Relaxed point defects in Ge (Fd-3m)

Each is one defect in a periodic cell, named by the atoms that it adds and removes. Nearby atoms may have rearranged, and its site needn't be the most stable one. Unless it was free, the lattice is the bulk crystal's, which may come from another functional.

One interstitial H atom (Ge54H, charge +1), loosely relaxed in r2SCAN:
55
Lattice="8.5095 -8.5095 0 8.5095 0 8.5095 0 -8.5095 8.5095" pbc="T T T"
Ge 4.939 -3.52 2.135
Ge 2.169 -0.746 2.14
Ge 7.574 -6.159 2.371
Ge 9.207 -10.639 3.543
Ge 3.534 -4.961 3.545
Ge 6.336 -7.856 3.594
Ge 7.81 -9.23 4.977
Ge 4.958 -6.365 4.961
Ge 10.639 -6.388 4.973
Ge 2.124 -3.536 4.955
Ge 7.783 -3.524 4.977
Ge 4.954 -0.7 4.956
Ge 9.213 -13.468 6.371
Ge 6.386 -10.651 6.392
Ge 12.049 -10.628 6.38
Ge 3.573 -7.819 6.36
Ge 9.215 -7.796 6.392
Ge 6.383 -4.963 6.393
Ge 2.198 -6.336 7.727
Ge 7.754 -0.757 7.747
Ge 7.814 -12.056 7.804
Ge 4.976 -9.222 7.798
Ge 10.634 -9.217 7.793
Ge 7.8 -6.38 7.799
Ge 13.468 -6.392 7.803
Ge 10.637 -3.552 7.798
Ge 4.958 -3.538 7.784
Ge 9.446 -16.518 8.965
Ge 12.071 -13.466 9.232
Ge 6.324 -13.418 9.211
Ge 14.886 -10.65 9.234
Ge 3.555 -10.645 9.213
Ge 9.217 -10.627 9.222
Ge 6.386 -7.799 9.221
Ge 12.045 -7.799 9.223
Ge 9.219 -4.964 9.222
H 8.549 -15.504 9.869
Ge 10.638 -12.044 10.619
Ge 7.798 -9.216 10.632
Ge 13.454 -9.228 10.62
Ge 4.974 -6.381 10.63
Ge 10.632 -6.382 10.631
Ge 7.8 -3.554 10.632
Ge 12.058 -16.291 12.053
Ge 14.894 -13.475 12.062
Ge 9.257 -13.413 12.117
Ge 6.377 -10.623 12.059
Ge 12.058 -10.646 12.067
Ge 9.219 -7.802 12.053
Ge 13.478 -12.063 13.474
Ge 10.635 -9.219 13.459
Ge 7.805 -6.386 13.462
Ge 14.885 -16.296 14.883
Ge 12.06 -13.476 14.9
Ge 9.231 -10.646 14.885

One interstitial H atom (Ge54H, charge -1), loosely relaxed in r2SCAN:
55
Lattice="8.5095 -8.5095 0 8.5095 0 8.5095 0 -8.5095 8.5095" pbc="T T T"
Ge 7.498 -6.685 1.785
Ge 4.983 -3.477 2.146
Ge 2.194 -0.69 2.144
Ge 9.252 -10.606 3.563
Ge 6.354 -7.827 3.606
Ge 3.574 -4.926 3.564
Ge 10.6 -6.337 4.922
Ge 7.843 -3.579 4.918
Ge 7.83 -9.192 4.985
Ge 4.989 -6.349 4.984
Ge 2.156 -3.513 4.99
Ge 4.997 -0.67 4.999
Ge 9.236 -13.451 6.403
Ge 6.394 -10.613 6.378
Ge 12.083 -10.603 6.425
Ge 3.565 -7.784 6.376
Ge 9.258 -7.777 6.406
Ge 6.403 -4.921 6.404
Ge 7.813 -12.011 7.797
Ge 4.985 -9.193 7.798
Ge 10.656 -9.194 7.841
Ge 2.167 -6.367 7.796
Ge 7.821 -6.359 7.805
Ge 13.469 -6.362 7.817
Ge 4.983 -3.525 7.837
Ge 10.648 -3.528 7.795
Ge 7.813 -0.709 7.815
Ge 9.317 -16.353 9.191
Ge 6.339 -13.373 9.192
Ge 3.569 -10.614 9.227
Ge 6.402 -7.775 9.233
H 15.125 -7.569 9.23
Ge 9.238 -4.94 9.242
Ge 12.056 -13.449 9.252
Ge 9.238 -10.63 9.255
Ge 14.899 -10.61 9.267
Ge 12.079 -7.786 9.27
Ge 7.813 -9.198 10.649
Ge 4.978 -6.364 10.648
Ge 10.568 -12.119 10.692
Ge 13.435 -9.254 10.702
Ge 10.656 -6.355 10.659
Ge 7.821 -3.524 10.658
Ge 9.034 -13.655 11.93
Ge 12.08 -16.278 12.103
Ge 14.905 -13.452 12.08
Ge 12.012 -10.676 12.08
Ge 6.409 -10.606 12.105
Ge 9.236 -7.78 12.081
Ge 13.464 -12.052 13.493
Ge 10.634 -9.223 13.492
Ge 7.812 -6.364 13.49
Ge 14.917 -16.279 14.943
Ge 12.031 -13.483 14.899
Ge 9.201 -10.658 14.895

One interstitial H atom (Ge54H, atomic moments summing to 0.5 μB), loosely relaxed in r2SCAN:
55
Lattice="8.5095 -8.5095 0 8.5095 0 8.5095 0 -8.5095 8.5095" pbc="T T T"
Ge 4.95 -3.523 2.122
Ge 2.176 -0.755 2.125
Ge 7.555 -6.122 2.358
Ge 9.218 -10.638 3.542
Ge 3.554 -4.961 3.548
Ge 6.342 -7.822 3.587
Ge 7.805 -9.22 4.956
Ge 4.96 -6.383 4.964
Ge 10.632 -6.383 4.961
Ge 2.126 -3.548 4.955
Ge 7.801 -3.524 4.976
Ge 4.963 -0.698 4.958
Ge 9.216 -13.473 6.385
Ge 6.385 -10.635 6.388
Ge 12.053 -10.633 6.379
Ge 3.566 -7.796 6.361
Ge 9.214 -7.799 6.387
Ge 6.383 -4.962 6.385
Ge 2.184 -6.362 7.739
Ge 7.784 -0.754 7.747
Ge 7.803 -12.054 7.801
Ge 4.959 -9.218 7.791
Ge 10.633 -9.219 7.795
Ge 7.797 -6.378 7.798
Ge 13.47 -6.381 7.804
Ge 4.962 -3.544 7.789
Ge 10.638 -3.535 7.795
Ge 0.96 -8.047 8.977
Ge 12.056 -13.472 9.222
Ge 6.324 -13.413 9.222
Ge 3.555 -10.641 9.224
Ge 9.216 -10.634 9.227
Ge 14.893 -10.638 9.22
Ge 6.379 -7.803 9.218
Ge 12.051 -7.8 9.224
Ge 9.224 -4.961 9.216
H 8.526 -15.559 9.902
Ge 10.635 -12.054 10.632
Ge 7.794 -9.218 10.635
Ge 13.472 -9.219 10.628
Ge 4.966 -6.38 10.629
Ge 10.639 -6.376 10.634
Ge 7.802 -3.547 10.626
Ge 12.053 -16.301 12.053
Ge 14.894 -13.471 12.059
Ge 9.231 -13.417 12.113
Ge 6.379 -10.635 12.063
Ge 12.056 -10.637 12.062
Ge 9.221 -7.801 12.054
Ge 13.474 -12.057 13.473
Ge 10.636 -9.217 13.466
Ge 7.803 -6.383 13.466
Ge 14.893 -16.3 14.897
Ge 12.052 -13.474 14.899
Ge 9.217 -10.646 14.883

One interstitial Ag atom (AgGe54, charge +1), relaxed in r2SCAN:
55
Lattice="8.5095 -8.5095 0 8.5095 0 8.5095 0 -8.5095 8.5095" pbc="T T T"
Ge 7.796 -6.38 2.13
Ge 4.966 -3.548 2.13
Ge 2.064 -0.768 2.054
Ge 6.381 -7.8 3.548
Ge 3.549 -4.965 3.55
Ge 9.219 -10.637 3.571
Ge 7.794 -9.215 4.96
Ge 4.965 -6.384 4.957
Ge 10.582 -6.396 4.959
Ge 2.133 -3.552 4.959
Ge 7.794 -3.551 4.961
Ge 4.95 -0.762 4.957
Ge 9.233 -13.458 6.402
Ge 6.399 -10.627 6.403
Ge 12.039 -10.65 6.402
Ge 3.551 -7.8 6.383
Ge 9.206 -7.819 6.403
Ge 6.38 -4.968 6.385
Ge 7.808 -12.052 7.803
Ge 4.967 -9.213 7.792
Ge 10.631 -9.226 7.805
Ge 2.137 -6.383 7.79
Ge 7.792 -6.387 7.792
Ge 4.96 -3.555 7.791
Ge 10.592 -3.504 7.837
Ge 7.838 -0.748 7.833
Ge 13.472 -6.381 7.858
Ge 9.211 -16.285 9.214
Ge 6.397 -13.458 9.237
Ge 12.045 -13.466 9.218
Ge 3.568 -10.642 9.216
Ge 9.22 -10.639 9.231
Ge 14.867 -10.63 9.213
Ge 6.393 -7.813 9.218
Ge 12.041 -7.815 9.237
Ge 9.223 -4.989 9.215
Ge 10.635 -12.057 10.633
Ge 7.803 -9.222 10.632
Ge 13.47 -9.217 10.64
Ge 4.965 -6.384 10.592
Ge 10.641 -6.384 10.64
Ge 7.86 -3.483 10.563
Ge 11.968 -16.399 11.982
Ge 14.984 -13.389 11.981
Ge 9.228 -7.811 12.05
Ge 9.21 -13.464 12.053
Ge 6.392 -10.644 12.051
Ge 12.045 -10.633 12.052
Ag 13.464 -14.883 13.444
Ge 13.486 -12.006 13.468
Ge 10.643 -9.215 13.469
Ge 7.856 -6.371 13.466
Ge 9.217 -10.635 14.875
Ge 14.95 -16.366 14.962
Ge 11.991 -13.413 14.971

One interstitial Mg atom (Ge54Mg, charge +2), relaxed in r2SCAN:
55
Lattice="8.5095 -8.5095 0 8.5095 0 8.5095 0 -8.5095 8.5095" pbc="T T T"
Ge 7.793 -6.383 2.131
Ge 4.964 -3.551 2.132
Ge 2.06 -0.775 2.051
Ge 6.377 -7.796 3.548
Ge 3.552 -4.967 3.549
Ge 9.22 -10.636 3.585
Ge 7.789 -9.211 4.955
Ge 4.964 -6.383 4.956
Ge 10.576 -6.395 4.963
Ge 2.137 -3.556 4.955
Ge 7.793 -3.553 4.961
Ge 4.953 -0.767 4.963
Ge 9.234 -13.452 6.407
Ge 12.033 -10.651 6.409
Ge 6.403 -10.625 6.407
Ge 3.55 -7.798 6.377
Ge 9.202 -7.824 6.409
Ge 6.379 -4.967 6.378
Ge 7.808 -12.049 7.807
Ge 4.962 -9.209 7.785
Ge 10.627 -9.229 7.808
Ge 2.139 -6.385 7.785
Ge 7.787 -6.382 7.786
Ge 4.965 -3.558 7.786
Ge 10.587 -3.497 7.842
Ge 7.848 -0.757 7.841
Ge 13.471 -6.383 7.862
Ge 9.214 -16.277 9.213
Ge 6.401 -13.454 9.237
Ge 12.04 -13.46 9.214
Ge 3.578 -10.641 9.214
Ge 9.218 -10.639 9.238
Ge 14.859 -10.632 9.213
Ge 6.397 -7.817 9.215
Ge 12.034 -7.822 9.238
Ge 9.223 -4.998 9.213
Ge 10.634 -12.056 10.635
Ge 7.802 -9.221 10.636
Ge 13.473 -9.214 10.641
Ge 4.964 -6.383 10.58
Ge 10.644 -6.38 10.642
Ge 7.869 -3.478 10.559
Ge 11.971 -16.395 11.978
Ge 9.208 -13.461 12.047
Ge 14.98 -13.388 11.975
Ge 6.396 -10.646 12.048
Ge 12.041 -10.629 12.046
Ge 9.23 -7.813 12.046
Mg 13.47 -14.889 13.466
Ge 13.482 -12 13.47
Ge 10.644 -9.212 13.469
Ge 7.859 -6.373 13.471
Ge 9.219 -10.636 14.867
Ge 14.956 -16.372 14.963
Ge 11.989 -13.409 14.964

One interstitial Na atom (Ge54Na, charge -1), loosely relaxed in r2SCAN:
55
Lattice="8.5095 -8.5095 0 8.5095 0 8.5095 0 -8.5095 8.5095" pbc="T T T"
Ge 7.797 -6.374 2.127
Ge 4.966 -3.542 2.124
Ge 2.136 -0.714 2.125
Ge 9.221 -10.647 3.549
Ge 6.373 -7.799 3.551
Ge 3.541 -4.969 3.552
Ge 7.85 -9.171 4.941
Ge 10.722 -6.303 4.861
Ge 4.964 -6.377 4.962
Ge 2.132 -3.548 4.961
Ge 7.799 -3.54 4.952
Ge 4.972 -0.714 4.953
Ge 9.296 -7.726 6.302
Ge 9.218 -13.475 6.384
Ge 12.054 -10.645 6.384
Ge 6.47 -10.549 6.441
Ge 3.546 -7.802 6.384
Ge 6.379 -4.966 6.386
Ge 10.663 -9.164 7.734
Ge 7.858 -6.359 7.735
Ge 7.802 -12.058 7.8
Ge 4.962 -9.216 7.801
Ge 2.044 -6.468 7.751
Ge 13.474 -6.376 7.798
Ge 4.937 -3.574 7.786
Ge 10.641 -3.543 7.796
Ge 7.721 -0.787 7.885
Ge 11.955 -13.578 9.094
Ge 9.171 -10.545 9.132
Ge 6.476 -7.851 9.132
Ge 9.168 -16.36 9.245
Ge 6.376 -13.473 9.224
Ge 3.545 -10.643 9.223
Ge 12.049 -7.796 9.231
Ge 9.222 -4.97 9.231
Ge 14.805 -10.722 9.326
Ge 10.51 -11.946 10.515
Ge 5.074 -6.511 10.514
Ge 7.804 -9.217 10.625
Ge 10.637 -6.381 10.636
Ge 13.428 -9.21 10.677
Ge 7.807 -3.591 10.677
Na 12.73 -12.798 11.383
Ge 12.101 -16.321 12.017
Ge 9.213 -13.432 12.017
Ge 6.382 -10.639 12.057
Ge 9.214 -7.805 12.066
Ge 15.012 -13.582 12.175
Ge 11.948 -10.516 12.176
Ge 13.581 -11.946 13.607
Ge 10.547 -9.171 13.557
Ge 7.846 -6.473 13.557
Ge 12.083 -13.445 14.906
Ge 14.868 -16.365 14.959
Ge 9.162 -10.659 14.957

One interstitial Zn atom (Ge54Zn, charge +2), loosely relaxed in r2SCAN:
55
Lattice="8.5095 -8.5095 0 8.5095 0 8.5095 0 -8.5095 8.5095" pbc="T T T"
Ge 7.798 -6.383 2.135
Ge 4.956 -3.559 2.124
Ge 2.05 -0.749 2.053
Ge 6.381 -7.801 3.548
Ge 3.552 -4.973 3.548
Ge 9.226 -10.636 3.581
Ge 4.95 -0.813 4.946
Ge 7.794 -9.217 4.955
Ge 4.969 -6.387 4.955
Ge 10.617 -6.399 4.999
Ge 2.139 -3.562 4.955
Ge 7.809 -3.575 4.964
Ge 9.247 -13.458 6.416
Ge 12.034 -10.672 6.418
Ge 6.418 -10.637 6.412
Ge 3.561 -7.801 6.381
Ge 9.212 -7.842 6.416
Ge 6.383 -4.978 6.382
Ge 7.818 -12.058 7.814
Ge 4.972 -9.217 7.786
Ge 10.63 -9.248 7.816
Ge 2.154 -6.388 7.795
Ge 7.797 -6.39 7.788
Ge 4.967 -3.574 7.796
Ge 7.773 -0.676 7.786
Ge 13.418 -6.341 7.855
Ge 10.528 -3.43 7.861
Ge 9.192 -16.276 9.193
Ge 6.4 -13.46 9.234
Ge 12.055 -13.475 9.236
Ge 9.226 -10.655 9.248
Ge 3.572 -10.621 9.225
Ge 14.859 -10.605 9.184
Ge 6.415 -7.834 9.216
Ge 12.032 -7.829 9.236
Ge 9.21 -4.988 9.219
Ge 7.856 -3.453 10.55
Ge 10.647 -12.069 10.644
Ge 7.814 -9.238 10.642
Ge 13.473 -9.22 10.644
Ge 4.99 -6.407 10.6
Ge 10.647 -6.378 10.634
Ge 12.024 -16.42 12.008
Ge 15.014 -13.429 11.986
Ge 6.409 -10.682 12.039
Ge 9.258 -7.83 12.037
Ge 9.237 -13.484 12.058
Ge 12.062 -10.656 12.055
Zn 13.386 -14.784 13.432
Ge 7.897 -6.37 13.447
Ge 13.491 -12.041 13.495
Ge 10.667 -9.226 13.47
Ge 14.863 -16.287 14.847
Ge 9.168 -10.583 14.858
Ge 11.952 -13.372 15.017

One interstitial Al atom (AlGe54, charge +3), relaxed in r2SCAN:
55
Lattice="8.5095 -8.5095 0 8.5095 0 8.5095 0 -8.5095 8.5095" pbc="T T T"
Ge 7.778 -6.388 2.102
Ge 4.959 -3.553 2.122
Ge 2.12 -0.738 2.102
Ge 9.241 -10.637 3.57
Ge 6.388 -7.776 3.572
Ge 3.551 -4.96 3.554
Ge 7.846 -9.176 4.93
Ge 10.653 -6.372 4.944
Ge 7.782 -3.539 4.946
Ge 4.973 -0.736 4.948
Ge 4.952 -6.375 4.962
Ge 2.134 -3.559 4.961
Ge 9.219 -13.462 6.383
Ge 12.047 -10.636 6.37
Ge 6.483 -10.532 6.43
Ge 3.557 -7.806 6.378
Ge 9.235 -7.782 6.392
Ge 6.384 -4.969 6.369
Ge 7.801 -12.069 7.801
Ge 4.949 -9.213 7.806
Ge 10.686 -9.181 7.772
Ge 2.032 -6.482 7.76
Ge 13.481 -6.386 7.815
Ge 7.835 -6.334 7.773
Ge 4.992 -3.516 7.757
Ge 10.632 -3.542 7.816
Ge 7.784 -0.729 7.791
Ge 12.007 -13.496 9.061
Ge 9.184 -10.543 9.135
Ge 6.461 -7.817 9.143
Ge 6.375 -13.462 9.224
Ge 3.557 -10.648 9.223
Ge 14.881 -10.648 9.237
Ge 12.048 -7.778 9.24
Ge 9.238 -4.973 9.241
Ge 9.176 -16.354 9.251
Ge 10.473 -12.024 10.592
Ge 7.796 -9.211 10.639
Ge 13.513 -9.171 10.612
Ge 4.984 -6.53 10.615
Ge 7.84 -3.515 10.616
Ge 10.641 -6.379 10.661
Al 12.733 -12.79 11.377
Ge 6.379 -10.643 12.033
Ge 12.018 -16.366 12.082
Ge 9.176 -13.508 12.077
Ge 15.045 -13.504 12.098
Ge 12.037 -10.495 12.078
Ge 9.221 -7.808 12.056
Ge 10.56 -9.206 13.547
Ge 13.526 -12.03 13.642
Ge 7.83 -6.471 13.555
Ge 14.845 -16.348 14.921
Ge 12.028 -13.503 14.941
Ge 9.185 -10.684 14.92

One interstitial Al atom (AlGe54, charge -1), loosely relaxed in r2SCAN:
55
Lattice="8.5095 -8.5095 0 8.5095 0 8.5095 0 -8.5095 8.5095" pbc="T T T"
Ge 7.78 -6.392 2.085
Ge 4.962 -3.545 2.116
Ge 2.112 -0.731 2.09
Ge 9.237 -10.63 3.587
Ge 6.396 -7.782 3.582
Ge 3.55 -4.963 3.558
Ge 7.784 -3.538 4.942
Ge 4.967 -0.723 4.945
Ge 7.961 -9.061 4.985
Ge 4.958 -6.378 4.978
Ge 2.134 -3.558 4.981
Ge 9.564 -7.456 6.115
Ge 9.208 -13.492 6.391
Ge 12.054 -10.625 6.382
Ge 6.528 -10.488 6.401
Ge 3.53 -7.811 6.389
Ge 6.398 -4.969 6.381
Ge 10.659 -9.083 7.671
Ge 7.935 -6.364 7.677
Ge 4.932 -3.583 7.743
Ge 7.813 -12.036 7.791
Ge 4.981 -9.207 7.794
Ge 1.981 -6.532 7.782
Ge 13.475 -6.396 7.805
Ge 10.62 -3.541 7.805
Ge 7.452 -1.059 8.071
Ge 11.952 -13.577 9.037
Ge 9.216 -10.478 9.083
Ge 6.536 -7.805 9.089
Ge 9.057 -16.47 9.196
Ge 6.377 -13.461 9.201
Ge 3.554 -10.641 9.205
Ge 12.053 -7.789 9.241
Ge 9.235 -4.973 9.242
Ge 14.311 -11.229 9.851
Ge 10.503 -11.951 10.502
Ge 5.064 -6.52 10.512
Ge 7.811 -9.208 10.612
Ge 10.641 -6.385 10.65
Ge 13.399 -9.161 10.735
Ge 7.864 -3.636 10.744
Al 12.76 -12.769 11.352
Ge 12.126 -16.375 11.961
Ge 9.152 -13.391 11.952
Ge 6.381 -10.633 12.044
Ge 9.212 -7.809 12.083
Ge 15.021 -13.584 12.195
Ge 11.951 -10.504 12.185
Ge 11.209 -14.312 12.853
Ge 10.483 -9.215 13.607
Ge 7.804 -6.544 13.613
Ge 13.573 -11.956 13.662
Ge 14.87 -16.448 15.025
Ge 12.085 -13.441 14.956
Ge 9.083 -10.656 15.017

One interstitial Al atom (AlGe54, charge -3), relaxed in r2SCAN:
55
Lattice="8.5095 -8.5095 0 8.5095 0 8.5095 0 -8.5095 8.5095" pbc="T T T"
Ge 7.812 -6.366 2.115
Ge 4.966 -3.541 2.117
Ge 2.104 -0.724 2.098
Ge 9.206 -10.651 3.559
Ge 6.409 -7.787 3.576
Ge 3.543 -4.972 3.557
Ge 7.95 -9.088 5
Ge 4.967 -6.39 4.978
Ge 2.116 -3.551 4.978
Ge 7.789 -3.54 4.979
Ge 4.957 -0.725 4.97
Ge 9.568 -7.459 6.07
Ge 9.201 -13.506 6.393
Ge 12.04 -10.639 6.409
Ge 6.496 -10.522 6.386
Ge 3.523 -7.804 6.404
Ge 6.394 -4.983 6.401
Ge 7.951 -6.402 7.642
Ge 10.628 -9.071 7.656
Ge 7.819 -12.022 7.791
Ge 4.991 -9.221 7.78
Ge 2.011 -6.506 7.786
Ge 13.483 -6.387 7.78
Ge 4.902 -3.626 7.77
Ge 10.623 -3.534 7.787
Ge 7.454 -1.049 8.118
Ge 11.965 -13.627 9.119
Ge 9.219 -10.459 9.109
Ge 6.56 -7.832 9.073
Ge 9.07 -16.441 9.189
Ge 6.392 -13.469 9.203
Ge 3.544 -10.632 9.204
Ge 12.059 -7.792 9.221
Ge 9.225 -4.974 9.21
Ge 14.286 -11.235 9.862
Ge 5.087 -6.592 10.441
Ge 10.521 -11.82 10.561
Ge 7.811 -9.216 10.612
Ge 10.629 -6.392 10.628
Ge 13.393 -9.153 10.746
Ge 7.835 -3.682 10.734
Al 12.768 -12.748 11.327
Ge 12.138 -16.379 11.952
Ge 9.182 -13.338 11.965
Ge 6.387 -10.632 12.069
Ge 9.208 -7.809 12.087
Ge 15.001 -13.694 12.152
Ge 11.942 -10.424 12.268
Ge 11.264 -14.273 12.794
Ge 13.55 -11.926 13.582
Ge 10.459 -9.189 13.631
Ge 7.8 -6.562 13.591
Ge 12.095 -13.421 14.923
Ge 14.897 -16.461 15.042
Ge 9.065 -10.624 15.057

One interstitial Al atom (AlGe54, charge -2, atomic moments summing to 0.5 μB), loosely relaxed in r2SCAN:
55
Lattice="8.5095 -8.5095 0 8.5095 0 8.5095 0 -8.5095 8.5095" pbc="T T T"
Ge 7.787 -6.385 2.096
Ge 4.964 -3.545 2.117
Ge 2.119 -0.727 2.1
Ge 9.231 -10.637 3.578
Ge 6.39 -7.785 3.575
Ge 3.546 -4.965 3.557
Ge 7.953 -9.07 4.986
Ge 4.956 -6.384 4.978
Ge 2.126 -3.558 4.982
Ge 7.784 -3.543 4.952
Ge 4.962 -0.726 4.953
Ge 9.569 -7.448 6.093
Ge 9.206 -13.499 6.396
Ge 12.05 -10.634 6.391
Ge 6.513 -10.502 6.397
Ge 3.523 -7.811 6.394
Ge 6.39 -4.972 6.387
Ge 10.654 -9.075 7.658
Ge 7.941 -6.369 7.665
Ge 7.813 -12.031 7.789
Ge 4.985 -9.209 7.79
Ge 1.995 -6.52 7.787
Ge 13.479 -6.388 7.796
Ge 4.923 -3.593 7.76
Ge 10.628 -3.539 7.798
Ge 7.448 -1.065 8.094
Ge 11.953 -13.586 9.079
Ge 9.21 -10.462 9.083
Ge 6.551 -7.815 9.085
Ge 9.065 -16.462 9.198
Ge 6.384 -13.462 9.204
Ge 3.553 -10.636 9.206
Ge 12.057 -7.786 9.231
Ge 9.235 -4.968 9.233
Ge 14.295 -11.24 9.875
Ge 10.496 -11.91 10.493
Ge 5.102 -6.536 10.496
Ge 7.81 -9.21 10.611
Ge 10.637 -6.387 10.642
Ge 13.382 -9.161 10.742
Ge 7.857 -3.653 10.749
Al 12.76 -12.769 11.351
Ge 9.159 -13.371 11.946
Ge 12.145 -16.371 11.953
Ge 6.384 -10.633 12.052
Ge 9.21 -7.808 12.084
Ge 15.029 -13.624 12.202
Ge 11.914 -10.486 12.198
Ge 11.226 -14.297 12.828
Ge 13.573 -11.945 13.616
Ge 10.467 -9.206 13.609
Ge 7.808 -6.56 13.612
Ge 12.096 -13.429 14.938
Ge 14.874 -16.456 15.037
Ge 9.077 -10.651 15.031

One interstitial Al atom (AlGe54, atomic moments summing to 0.6 μB), relaxed in r2SCAN:
55
Lattice="8.5095 -8.5095 0 8.5095 0 8.5095 0 -8.5095 8.5095" pbc="T T T"
Ge 7.802 -6.385 2.111
Ge 4.964 -3.545 2.112
Ge 2.104 -0.738 2.06
Ge 6.383 -7.801 3.535
Ge 3.547 -4.962 3.537
Ge 9.219 -10.637 3.551
Ge 7.8 -9.216 4.95
Ge 4.97 -6.378 4.947
Ge 10.59 -6.381 4.953
Ge 7.799 -3.55 4.95
Ge 2.131 -3.545 4.95
Ge 4.972 -0.757 4.954
Ge 9.232 -13.463 6.399
Ge 12.047 -10.652 6.402
Ge 6.39 -10.624 6.399
Ge 3.551 -7.794 6.377
Ge 9.205 -7.813 6.402
Ge 6.385 -4.965 6.382
Ge 7.806 -12.048 7.798
Ge 4.97 -9.204 7.791
Ge 10.63 -9.228 7.8
Ge 2.14 -6.377 7.791
Ge 7.796 -6.383 7.795
Ge 13.471 -6.385 7.814
Ge 4.966 -3.553 7.793
Ge 10.56 -3.454 7.84
Ge 7.885 -0.789 7.839
Ge 9.227 -16.299 9.21
Ge 6.388 -13.468 9.223
Ge 12.041 -13.461 9.223
Ge 3.561 -10.63 9.21
Ge 9.215 -10.641 9.227
Ge 14.88 -10.641 9.219
Ge 6.395 -7.816 9.224
Ge 12.043 -7.811 9.229
Ge 9.214 -4.972 9.218
Ge 10.628 -12.052 10.633
Ge 7.803 -9.229 10.634
Ge 13.476 -9.22 10.625
Ge 4.965 -6.381 10.594
Ge 10.637 -6.376 10.625
Ge 7.815 -3.527 10.592
Ge 11.995 -16.373 12.024
Ge 14.942 -13.423 12.038
Ge 9.194 -13.464 12.055
Ge 6.394 -10.666 12.056
Ge 12.036 -10.621 12.053
Ge 9.232 -7.815 12.05
Al 13.458 -14.903 13.511
Ge 13.463 -12.004 13.474
Ge 10.646 -9.205 13.46
Ge 7.852 -6.387 13.472
Ge 9.222 -10.632 14.872
Ge 14.957 -16.38 14.973
Ge 11.979 -13.41 14.975

One interstitial Al atom (AlGe54, charge +2, atomic moments summing to 0.6 μB), relaxed in r2SCAN:
55
Lattice="8.5095 -8.5095 0 8.5095 0 8.5095 0 -8.5095 8.5095" pbc="T T T"
Ge 7.791 -6.391 2.083
Ge 4.962 -3.54 2.119
Ge 2.108 -0.706 2.084
Ge 9.235 -10.629 3.549
Ge 6.384 -7.776 3.546
Ge 3.552 -4.951 3.548
Ge 7.804 -9.208 4.922
Ge 4.969 -6.366 4.951
Ge 10.547 -6.432 5.015
Ge 2.138 -3.535 4.952
Ge 7.788 -3.513 4.964
Ge 4.984 -0.705 4.96
Ge 9.233 -13.455 6.371
Ge 12.061 -10.629 6.371
Ge 3.562 -7.781 6.371
Ge 6.389 -4.96 6.37
Ge 6.459 -10.576 6.459
Ge 9.177 -7.862 6.453
Ge 7.824 -12.071 7.808
Ge 4.946 -9.214 7.79
Ge 10.675 -9.221 7.808
Ge 2.122 -6.385 7.769
Ge 13.498 -6.384 7.784
Ge 7.817 -6.344 7.792
Ge 5 -3.511 7.768
Ge 10.623 -3.507 7.789
Ge 7.81 -0.689 7.765
Ge 9.219 -16.299 9.193
Ge 6.376 -13.457 9.217
Ge 12.088 -13.472 9.157
Ge 3.555 -10.634 9.222
Ge 9.197 -10.596 9.19
Ge 14.912 -10.605 9.192
Ge 6.487 -7.89 9.15
Ge 12.061 -7.769 9.215
Ge 9.239 -4.951 9.219
Ge 5.06 -6.451 10.522
Ge 10.629 -12.022 10.602
Ge 13.509 -9.18 10.59
Ge 10.651 -6.361 10.628
Ge 7.823 -3.5 10.591
Ge 7.833 -9.23 10.653
Ge 12.059 -16.34 12.036
Ge 9.16 -13.468 12.05
Ge 14.947 -13.448 12.033
Ge 6.376 -10.631 12.044
Ge 12.077 -10.551 12.045
Ge 9.234 -7.771 12.044
Al 12.125 -13.523 12.053
Ge 13.543 -11.944 13.517
Ge 10.63 -9.181 13.471
Ge 7.818 -6.377 13.468
Ge 14.903 -16.296 14.875
Ge 12.061 -13.451 14.929
Ge 9.222 -10.613 14.875

One interstitial Fe atom (FeGe54, charge +2, atomic moments summing to 3.6 μB), loosely relaxed in r2SCAN:
55
Lattice="8.5095 -8.5095 0 8.5095 0 8.5095 0 -8.5095 8.5095" pbc="T T T"
Ge 7.793 -6.386 2.13
Ge 4.958 -3.552 2.13
Ge 2.077 -0.758 2.102
Ge 6.38 -7.797 3.546
Ge 3.549 -4.966 3.548
Ge 9.207 -10.648 3.576
Ge 7.794 -9.211 4.958
Ge 4.963 -6.384 4.954
Ge 10.614 -6.379 4.966
Ge 2.135 -3.552 4.958
Ge 7.795 -3.551 4.959
Ge 4.967 -0.731 4.965
Ge 9.228 -13.457 6.4
Ge 6.4 -10.627 6.4
Ge 12.042 -10.637 6.394
Ge 3.549 -7.797 6.371
Ge 9.218 -7.814 6.396
Ge 6.379 -4.967 6.37
Ge 7.809 -12.048 7.801
Ge 4.959 -9.212 7.782
Ge 10.631 -9.225 7.804
Ge 2.136 -6.387 7.782
Ge 7.796 -6.375 7.78
Ge 13.473 -6.383 7.838
Ge 4.971 -3.549 7.78
Ge 10.58 -3.506 7.862
Ge 7.843 -0.767 7.864
Ge 9.226 -16.281 9.218
Ge 6.399 -13.456 9.221
Ge 12.039 -13.454 9.196
Ge 14.864 -10.655 9.231
Ge 3.574 -10.63 9.218
Ge 9.218 -10.637 9.225
Ge 6.402 -7.817 9.196
Ge 12.04 -7.815 9.224
Ge 9.203 -4.993 9.23
Ge 10.639 -12.05 10.624
Ge 7.806 -9.217 10.625
Ge 13.479 -9.211 10.637
Ge 4.964 -6.382 10.558
Ge 10.645 -6.378 10.639
Ge 7.816 -3.534 10.63
Ge 12.044 -16.323 11.977
Ge 9.22 -13.46 12.034
Ge 14.881 -13.483 12.044
Ge 6.396 -10.636 12.033
Ge 12.042 -10.626 12.035
Ge 9.229 -7.813 12.037
Ge 13.467 -12.004 13.473
Ge 10.644 -9.213 13.466
Ge 7.85 -6.391 13.476
Fe 13.44 -14.924 13.554
Ge 14.962 -16.35 14.93
Ge 12.019 -13.4 14.928
Ge 9.22 -10.636 14.858
